Relaxed structures from a DFT study of interstitial B at the 30° Shockley partial in Si (Fd-3m)

They can include metastable forms and reference structures, such as a clean host or a free molecule. Learned potentials proposed many of the starting structures, and made any amorphous part.

The defect in the dipole's cell (BSi576, net moment 1 μB), relaxed in r2SCAN:
577
Lattice="20.5541 -18.8822 0.9265 19.5229 18.8822 -0.7957 0 0 15.3992" pbc="T T T"
Si 11.99 9.037 -0.315
Si 27.566 9.817 -0.271
Si 25.379 6.668 -0.173
Si 25.36 9.017 -0.185
Si 14.228 9.825 -0.205
Si 14.251 12.197 -0.189
Si 16.548 3.536 -0.08
Si 23.219 3.529 -0.062
Si 16.497 5.893 -0.148
Si 23.168 5.882 -0.121
Si 18.723 6.67 -0.12
Si 18.704 9.027 -0.137
Si 20.929 9.807 -0.134
Si 20.938 12.164 -0.107
Si 23.158 12.948 -0.133
Si 16.497 12.96 -0.119
Si 23.194 15.304 -0.069
Si 21.011 2.74 -0.038
Si 16.555 15.319 -0.05
Si 18.8 16.109 -0.022
Si 12.379 -0.411 0.142
Si 18.907 -0.398 0.089
Si 14.55 0.391 0.072
Si 21.111 0.386 0.073
Si 12.42 -2.779 0.266
Si 25.729 -2.758 0.276
Si 28.083 -6.66 0.413
Si 10.287 -6.038 0.432
Si 10.283 -3.729 0.434
Si 30.318 -5.835 0.515
Si 30.321 -3.445 0.469
Si 8.047 -6.732 0.551
Si 5.878 -2.775 0.668
Si 32.591 -2.702 0.822
Si 5.955 -0.393 0.846
Si 3.792 0.409 0.936
Si 39.552 -0.405 1.058
Si 37.36 0.398 1.103
Si 4.067 2.764 1.159
Si 6.334 3.531 1.242
Si 32.824 -0.361 1.254
Si 6.378 5.896 1.32
Si 33.109 3.6 1.42
Si 33.13 5.938 1.469
Si 8.626 6.65 1.521
Si 30.9 2.853 1.61
Si 28.701 6.694 1.591
Si 28.689 9.038 1.618
Si 10.874 9.845 1.584
Si 9.187 -0.626 1.715
Si 10.95 2.696 1.682
Si 13.134 5.885 1.683
Si 26.5 5.892 1.74
Si 15.353 9.04 1.735
Si 13.173 3.52 1.765
Si 26.541 3.54 1.796
Si 19.839 5.882 1.815
Si 15.364 6.676 1.76
Si 22.057 6.664 1.805
Si 22.035 9.017 1.789
Si 17.587 9.814 1.783
Si 24.252 9.797 1.75
Si 24.253 12.146 1.773
Si 17.604 12.174 1.809
Si 19.835 12.955 1.827
Si 17.675 2.747 1.869
Si 24.339 2.744 1.865
Si 19.892 3.528 1.876
Si 19.887 15.312 1.895
Si 22.113 16.107 1.88
Si 15.594 -0.399 2.047
Si 22.227 -0.404 2.012
Si 28.81 -0.386 1.981
Si 11.246 0.369 2.038
Si 17.798 0.393 2.013
Si 24.414 0.391 2
Si 17.969 -16.117 2.086
Si 20.194 -15.32 2.072
Si 20.24 -12.963 2.146
Si 20.166 -3.539 2.122
Si 15.721 -2.754 2.131
Si 22.381 -2.756 2.133
Si 15.818 -12.162 2.196
Si 22.469 -12.179 2.166
Si 15.818 -9.813 2.225
Si 22.483 -9.82 2.198
Si 18.033 -9.029 2.191
Si 24.716 -9.041 2.248
Si 18.008 -6.676 2.181
Si 24.702 -6.68 2.23
Si 13.567 -5.909 2.241
Si 20.224 -5.893 2.175
Si 13.524 -3.555 2.192
Si 26.889 -3.531 2.236
Si 30.885 0.601 2.249
Si 11.385 -9.072 2.341
Si 26.932 -5.893 2.311
Si 9.169 -2.886 2.326
Si 29.113 -2.71 2.323
Si 29.2 -9.849 2.407
Si 11.373 -6.733 2.367
Si 31.448 -6.654 2.471
Si 6.942 -5.96 2.496
Si 6.961 -3.62 2.543
Si 33.696 -5.893 2.659
Si 33.741 -3.527 2.729
Si 7.259 0.364 2.696
Si 36.013 -2.769 2.811
Si 2.721 -0.406 2.853
Si 0.532 0.4 2.901
Si 36.297 -0.417 3.025
Si 34.13 0.377 3.11
Si 7.48 2.706 3.15
Si 34.201 2.758 3.293
Si 32.026 6.713 3.413
Si 9.748 3.435 3.538
Si 29.791 3.71 3.507
Si 9.753 5.828 3.48
Si 29.787 6.017 3.531
Si 11.991 9.035 3.537
Si 11.987 6.654 3.582
Si 27.582 9.801 3.574
Si 14.315 2.74 3.733
Si 27.652 2.767 3.719
Si 16.49 5.891 3.703
Si 23.178 5.883 3.729
Si 18.718 6.669 3.732
Si 25.391 6.672 3.675
Si 18.703 9.026 3.712
Si 25.367 9.021 3.664
Si 14.229 9.822 3.65
Si 20.928 9.808 3.716
Si 14.25 12.191 3.672
Si 20.943 12.166 3.741
Si 23.167 12.95 3.715
Si 16.494 12.958 3.738
Si 21.02 2.743 3.812
Si 16.54 3.531 3.773
Si 23.229 3.53 3.787
Si 16.549 15.317 3.811
Si 23.215 15.308 3.776
Si 18.79 16.108 3.835
Si 18.939 -0.395 3.938
Si 25.519 -0.399 3.942
Si 21.138 0.39 3.931
Si 27.694 0.402 3.879
Si 21.28 -16.115 3.989
Si 16.883 -15.314 4.031
Si 23.521 -15.321 4.018
Si 19.049 -2.749 4.037
Si 12.225 -0.428 4.048
Si 14.436 0.389 3.953
Si 16.917 -12.959 4.102
Si 23.577 -12.962 4.094
Si 19.136 -12.172 4.079
Si 19.143 -9.816 4.112
Si 21.366 -9.033 4.119
Si 21.345 -6.677 4.108
Si 16.898 -5.893 4.107
Si 23.571 -5.898 4.139
Si 16.842 -3.54 4.057
Si 23.517 -3.542 4.078
Si 12.413 -2.775 4.123
Si 25.737 -2.746 4.124
Si 25.818 -12.186 4.162
Si 12.507 -9.838 4.237
Si 25.842 -9.819 4.186
Si 14.711 -9.031 4.16
Si 14.689 -6.682 4.154
Si 28.082 -9.038 4.305
Si 28.089 -6.658 4.261
Si 10.243 -5.919 4.288
Si 10.224 -3.557 4.298
Si 30.341 -3.449 4.303
Si 8.046 -6.733 4.4
Si 30.328 -5.837 4.358
Si 5.919 -2.795 4.511
Si 6.136 -0.432 4.633
Si 32.628 -2.727 4.653
Si 3.93 0.391 4.739
Si 30.935 0.609 4.708
Si 39.504 -0.406 4.946
Si 32.993 -0.397 5.009
Si 37.314 0.398 5.005
Si 4.088 2.756 4.998
Si 6.349 3.521 5.075
Si 33.137 3.613 5.237
Si 6.386 5.89 5.161
Si 30.936 2.866 5.337
Si 33.141 5.95 5.313
Si 8.631 6.65 5.366
Si 10.873 9.849 5.435
Si 10.921 2.682 5.547
Si 13.124 5.875 5.538
Si 28.695 6.722 5.494
Si 28.686 9.056 5.497
Si 13.156 3.506 5.62
Si 26.542 3.545 5.646
Si 26.5 5.897 5.597
Si 15.358 6.669 5.613
Si 15.351 9.034 5.588
Si 22.036 9.017 5.637
Si 17.587 9.809 5.634
Si 24.252 9.795 5.6
Si 24.249 12.143 5.628
Si 28.997 -0.35 5.725
Si 17.68 2.749 5.716
Si 24.344 2.745 5.72
Si 19.897 3.531 5.724
Si 19.842 5.885 5.663
Si 22.06 6.665 5.652
Si 17.608 12.168 5.658
Si 19.839 12.953 5.674
Si 19.895 15.311 5.74
Si 22.124 16.107 5.721
Si 17.817 0.396 5.84
Si 17.959 -16.114 5.941
Si 20.186 -15.316 5.927
Si 15.624 -0.399 5.855
Si 22.252 -0.4 5.877
Si 24.454 0.392 5.868
Si 20.238 -12.959 5.998
Si 15.827 -12.153 6.041
Si 22.467 -12.172 6.018
Si 22.486 -9.812 6.048
Si 18.037 -9.024 6.042
Si 18.011 -6.671 6.035
Si 20.228 -5.889 6.027
Si 13.53 -3.556 6.042
Si 20.171 -3.534 5.974
Si 15.726 -2.753 5.974
Si 22.388 -2.753 5.985
Si 11.088 0.349 5.988
Si 15.822 -9.805 6.075
Si 24.72 -9.031 6.099
Si 24.713 -6.668 6.078
Si 13.573 -5.909 6.083
Si 26.916 -3.508 6.079
Si 11.387 -9.069 6.167
Si 11.377 -6.733 6.168
Si 26.948 -5.876 6.156
Si 29.153 -2.685 6.151
Si 29.201 -9.849 6.256
Si 31.444 -6.65 6.324
Si 9.143 -2.876 6.304
Si 6.938 -5.968 6.351
Si 6.944 -3.628 6.422
Si 33.69 -5.891 6.518
Si 33.732 -3.524 6.595
Si 7.094 0.394 6.648
Si 35.996 -2.762 6.669
Si 2.786 -0.406 6.65
Si 0.596 0.4 6.711
Si 36.172 -0.398 6.914
Si 9.142 -0.623 6.96
Si 33.971 0.427 7.008
Si 7.45 2.725 7.02
Si 34.168 2.788 7.148
Si 29.852 3.558 7.332
Si 9.745 5.834 7.334
Si 32.033 6.719 7.26
Si 9.732 3.445 7.394
Si 29.832 5.912 7.372
Si 11.982 6.657 7.433
Si 11.989 9.039 7.388
Si 27.57 9.814 7.434
Si 25.384 6.668 7.528
Si 25.362 9.016 7.516
Si 14.228 9.822 7.502
Si 14.252 12.193 7.523
Si 14.328 2.739 7.579
Si 27.669 2.767 7.562
Si 16.547 3.537 7.62
Si 23.227 3.529 7.637
Si 16.496 5.894 7.553
Si 23.173 5.882 7.58
Si 18.722 6.671 7.581
Si 18.704 9.027 7.563
Si 20.929 9.808 7.567
Si 20.938 12.164 7.593
Si 23.159 12.948 7.567
Si 16.498 12.958 7.583
Si 23.194 15.304 7.631
Si 27.887 0.426 7.685
Si 21.018 2.742 7.662
Si 16.557 15.317 7.654
Si 18.802 16.109 7.679
Si 21.298 -16.114 7.829
Si 12.375 -0.411 7.843
Si 18.914 -0.395 7.792
Si 25.662 -0.388 7.767
Si 14.545 0.391 7.773
Si 21.122 0.388 7.779
Si 16.87 -15.313 7.885
Si 23.536 -15.322 7.856
Si 23.584 -12.962 7.937
Si 19.135 -12.17 7.931
Si 16.837 -3.535 7.908
Si 23.533 -3.53 7.925
Si 19.045 -2.748 7.886
Si 16.913 -12.956 7.953
Si 25.826 -12.19 8.006
Si 19.147 -9.813 7.962
Si 25.846 -9.82 8.033
Si 14.707 -9.031 8.01
Si 21.371 -9.028 7.97
Si 14.681 -6.682 8.007
Si 21.355 -6.671 7.957
Si 16.891 -5.889 7.958
Si 23.581 -5.889 7.987
Si 12.419 -2.779 7.966
Si 25.761 -2.74 7.968
Si 12.494 -9.818 8.088
Si 28.088 -6.653 8.111
Si 10.287 -6.038 8.132
Si 10.282 -3.729 8.134
Si 28.083 -9.035 8.153
Si 30.323 -5.826 8.211
Si 30.329 -3.433 8.157
Si 8.049 -6.735 8.254
Si 5.879 -2.776 8.367
Si 32.602 -2.701 8.515
Si 5.956 -0.394 8.545
Si 3.794 0.41 8.634
Si 39.565 -0.406 8.755
Si 37.377 0.4 8.8
Si 32.852 -0.358 8.935
Si 4.067 2.765 8.858
Si 6.335 3.532 8.942
Si 6.378 5.898 9.019
Si 33.128 3.623 9.115
Si 33.142 5.957 9.166
Si 8.626 6.653 9.221
Si 30.917 2.895 9.287
Si 28.709 6.698 9.311
Si 28.692 9.041 9.331
Si 10.873 9.854 9.286
Si 9.185 -0.626 9.416
Si 10.949 2.696 9.382
Si 13.134 5.885 9.384
Si 26.507 5.893 9.442
Si 15.353 9.038 9.438
Si 13.171 3.521 9.465
Si 26.553 3.541 9.494
Si 19.84 5.883 9.514
Si 15.364 6.675 9.462
Si 22.058 6.664 9.504
Si 22.036 9.017 9.488
Si 17.587 9.814 9.484
Si 24.253 9.797 9.45
Si 24.253 12.146 9.474
Si 17.605 12.173 9.511
Si 19.836 12.955 9.527
Si 17.676 2.747 9.567
Si 24.353 2.743 9.562
Si 19.894 3.528 9.574
Si 19.888 15.312 9.597
Si 22.114 16.107 9.58
Si 15.592 -0.399 9.745
Si 22.281 -0.398 9.695
Si 28.91 -0.352 9.703
Si 11.243 0.369 9.738
Si 17.797 0.394 9.71
Si 24.493 0.391 9.67
Si 17.98 -16.113 9.776
Si 20.202 -15.317 9.766
Si 20.244 -12.959 9.844
Si 20.176 -3.532 9.819
Si 15.721 -2.753 9.831
Si 22.394 -2.751 9.828
Si 15.829 -12.15 9.895
Si 22.473 -12.175 9.865
Si 15.824 -9.804 9.924
Si 22.488 -9.815 9.897
Si 18.039 -9.022 9.89
Si 24.72 -9.034 9.947
Si 18.015 -6.67 9.88
Si 24.71 -6.671 9.929
Si 13.568 -5.907 9.941
Si 20.232 -5.887 9.873
Si 13.524 -3.554 9.892
Si 26.908 -3.515 9.933
Si 11.388 -9.069 10.044
Si 26.942 -5.88 10.009
Si 9.169 -2.886 10.026
Si 29.135 -2.69 10.018
Si 30.983 0.671 9.989
Si 29.2 -9.845 10.107
Si 11.373 -6.73 10.068
Si 31.444 -6.642 10.174
Si 6.942 -5.96 10.197
Si 6.961 -3.621 10.243
Si 33.692 -5.879 10.365
Si 33.73 -3.507 10.44
Si 7.257 0.365 10.395
Si 36.011 -2.768 10.513
Si 2.725 -0.406 10.552
Si 0.538 0.401 10.6
Si 36.318 -0.419 10.723
Si 34.166 0.409 10.765
Si 7.478 2.707 10.85
Si 34.227 2.779 10.983
Si 32.032 6.71 11.114
Si 9.747 3.436 11.238
Si 29.793 3.675 11.197
Si 9.752 5.829 11.179
Si 29.8 5.993 11.249
Si 11.99 9.038 11.236
Si 11.986 6.656 11.281
Si 27.581 9.804 11.279
Si 14.315 2.739 11.431
Si 27.649 2.767 11.429
Si 16.491 5.889 11.403
Si 23.179 5.881 11.426
Si 18.718 6.668 11.43
Si 25.391 6.67 11.374
Si 18.704 9.026 11.411
Si 25.367 9.02 11.364
Si 14.227 9.826 11.351
Si 20.929 9.808 11.415
Si 14.247 12.197 11.373
Si 20.944 12.166 11.441
Si 16.493 12.96 11.438
Si 23.167 12.95 11.414
Si 21.023 2.742 11.507
Si 16.54 3.53 11.471
Si 23.231 3.528 11.482
Si 16.546 15.318 11.512
Si 23.215 15.308 11.476
Si 18.788 16.109 11.534
Si 18.949 -0.395 11.625
Si 25.556 -0.394 11.644
Si 21.153 0.389 11.607
Si 27.74 0.411 11.58
Si 21.281 -16.114 11.688
Si 16.907 -15.306 11.721
Si 23.522 -15.32 11.717
Si 19.051 -2.749 11.732
Si 12.224 -0.428 11.748
Si 14.436 0.388 11.652
Si 16.926 -12.952 11.8
Si 23.577 -12.96 11.793
Si 19.143 -12.167 11.779
Si 19.147 -9.811 11.811
Si 21.37 -9.03 11.818
Si 21.349 -6.673 11.806
Si 16.899 -5.892 11.806
Si 23.574 -5.895 11.838
Si 16.844 -3.54 11.755
Si 23.522 -3.538 11.776
Si 12.413 -2.775 11.823
Si 25.743 -2.744 11.821
Si 25.819 -12.185 11.861
Si 12.507 -9.84 11.939
Si 25.843 -9.817 11.886
Si 14.712 -9.032 11.86
Si 14.69 -6.682 11.854
Si 28.082 -9.033 12.005
Si 28.087 -6.652 11.962
Si 10.243 -5.918 11.99
Si 10.223 -3.557 11.998
Si 30.323 -3.429 12.012
B 31.317 0.845 11.982
Si 8.045 -6.731 12.103
Si 30.322 -5.823 12.064
Si 5.919 -2.793 12.211
Si 6.134 -0.431 12.334
Si 32.595 -2.674 12.351
Si 3.928 0.392 12.44
Si 39.508 -0.406 12.644
Si 32.92 -0.307 12.646
Si 37.321 0.4 12.704
Si 4.086 2.756 12.698
Si 6.348 3.521 12.775
Si 33.18 3.609 12.94
Si 6.386 5.89 12.86
Si 31.012 2.78 12.97
Si 33.144 5.946 13.014
Si 8.631 6.651 13.066
Si 10.873 9.852 13.133
Si 10.922 2.682 13.246
Si 13.125 5.874 13.236
Si 28.694 6.711 13.196
Si 28.688 9.05 13.198
Si 13.157 3.505 13.319
Si 26.496 5.894 13.298
Si 15.358 6.668 13.311
Si 22.059 6.663 13.35
Si 15.352 9.033 13.285
Si 22.035 9.016 13.336
Si 17.587 9.809 13.333
Si 24.251 9.795 13.299
Si 24.248 12.144 13.327
Si 17.681 2.747 13.413
Si 24.334 2.743 13.42
Si 19.897 3.529 13.42
Si 26.532 3.541 13.352
Si 19.842 5.883 13.361
Si 17.608 12.169 13.357
Si 19.839 12.954 13.373
Si 19.894 15.311 13.439
Si 22.123 16.108 13.42
Si 15.628 -0.4 13.55
Si 28.802 -0.384 13.549
Si 17.823 0.394 13.53
Si 24.43 0.389 13.549
Si 17.961 -16.114 13.639
Si 20.187 -15.317 13.627
Si 22.236 -0.403 13.562
Si 20.237 -12.96 13.698
Si 15.831 -12.157 13.741
Si 22.466 -12.174 13.718
Si 22.483 -9.815 13.748
Si 18.037 -9.026 13.741
Si 18.009 -6.674 13.734
Si 20.226 -5.892 13.725
Si 13.531 -3.558 13.741
Si 20.168 -3.537 13.671
Si 15.727 -2.754 13.672
Si 22.383 -2.756 13.681
Si 11.089 0.349 13.688
Si 15.822 -9.809 13.775
Si 24.716 -9.037 13.799
Si 24.704 -6.675 13.779
Si 13.573 -5.911 13.783
Si 26.892 -3.522 13.785
Si 11.386 -9.073 13.868
Si 11.377 -6.736 13.869
Si 26.936 -5.886 13.86
Si 29.122 -2.708 13.878
Si 30.915 0.538 13.922
Si 29.201 -9.847 13.955
Si 31.442 -6.645 14.023
Si 9.143 -2.875 14.004
Si 6.936 -5.963 14.051
Si 6.943 -3.625 14.122
Si 33.683 -5.868 14.21
Si 33.719 -3.492 14.286
Si 7.093 0.394 14.349
Si 35.993 -2.753 14.367
Si 2.783 -0.405 14.352
Si 0.591 0.399 14.414
Si 36.162 -0.39 14.603
Si 9.143 -0.622 14.66
Si 33.941 0.419 14.703
Si 7.449 2.725 14.72
Si 34.165 2.776 14.863
Si 29.847 3.483 15.019
Si 9.745 5.834 15.033
Si 32.022 6.698 14.96
Si 9.733 3.445 15.094
Si 29.826 5.866 15.058
Si 11.983 6.656 15.131
Si 14.329 2.739 15.277
Si 27.64 2.736 15.266
Si 27.689 0.387 15.445
Si 21.293 -16.115 15.532
Si 25.516 -0.413 15.5
Si 16.868 -15.323 15.588
Si 23.532 -15.323 15.558
Si 23.582 -12.964 15.637
Si 19.13 -12.177 15.632
Si 16.835 -3.539 15.607
Si 23.51 -3.548 15.627
Si 19.042 -2.751 15.585
Si 16.909 -12.965 15.655
Si 25.824 -12.193 15.706
Si 19.141 -9.82 15.662
Si 25.843 -9.824 15.733
Si 14.702 -9.041 15.71
Si 21.364 -9.037 15.67
Si 14.677 -6.689 15.706
Si 21.344 -6.681 15.657
Si 16.888 -5.894 15.657
Si 23.568 -5.902 15.689
Si 12.488 -9.833 15.787
Si 28.081 -9.04 15.854
